Relaxed structures from a DFT study of the aqueous cleavage of the Si-O bond of Si(OH)3-OSi(OH)3 (a cluster model of SiO2) by HF2⁻; 1 further explicit water

They can include metastable forms and fragments. Learned potentials proposed many of the starting structures.

The reactants' complex (2 F, 9 H, 8 O and 2 Si atoms, charge -1, singlet), relaxed in B3LYP-D4 in a continuum of water:
21
pbc="F F F"
O -0.99 0.654 2.04
Si -0.198 1.6 0.974
O 1.426 1.565 1.132
O -0.721 3.109 1.325
O -0.597 1.173 -0.549
Si -0.625 0.096 -1.774
O 0.907 -0.271 -2.202
O -1.523 -1.198 -1.352
O -1.395 0.702 -3.081
F 1.703 -2.384 1.042
F 2.459 -0.519 -0.096
O -0.939 -1.94 1.206
H -1.025 -0.313 1.836
H 1.9 0.812 0.695
H -0.266 3.862 0.92
H 1.563 -0.38 -1.465
H -1.383 -1.558 -0.441
H -0.944 1.381 -3.605
H 2.063 -1.54 0.524
H 0.01 -2.207 1.207
H -1.423 -2.643 1.665

The products' complex (2 F, 9 H, 8 O and 2 Si atoms, charge -1, singlet), relaxed in B3LYP-D4 in a continuum of water:
21
pbc="F F F"
O 1.843 -3.173 0.028
Si 1.071 -1.734 -0.058
O -0.499 -1.961 0.322
O 1.904 -0.771 0.94
O 1.05 -1.126 -1.601
Si -1.359 1.337 -1.177
O -0.15 2.338 -0.8
O -1.081 0.363 -2.449
O -1.826 0.436 0.101
F -2.588 2.252 -1.67
F 1.242 1.661 1.189
O -1.013 1.331 2.446
H 1.499 -3.915 -0.49
H -1.093 -1.176 0.254
H 1.654 0.203 1.033
H 0.451 2.101 -0.017
H -0.322 -0.254 -2.317
H -1.625 0.777 1.026
H -0.086 1.47 2.11
H 1.876 -0.773 -1.965
H -0.949 0.614 3.096

An intermediate (2 F, 9 H, 8 O and 2 Si atoms, charge -1, singlet), relaxed in B3LYP-D4 in a continuum of water:
21
pbc="F F F"
O -2.171 -1.195 -0.529
Si -1.571 -0.845 0.944
O -1.071 -2.192 1.746
O -2.828 -0.208 1.782
O -0.336 0.202 0.819
Si 1.278 0.22 0.414
O 1.074 1.888 -0.185
O 2.442 0.761 1.48
O 1.678 -0.311 -1.134
F 1.486 -1.422 1.02
F -0.692 2.493 -1.643
O -0.774 -0.106 -2.566
H -1.693 -0.817 -1.318
H -0.106 -2.321 1.673
H -2.725 -0.094 2.739
H 1.892 2.323 -0.466
H 2.839 0.055 2.01
H 1.932 -1.246 -1.163
H 0.107 2.226 -0.981
H -0.896 0.853 -2.406
H 0.138 -0.263 -2.236
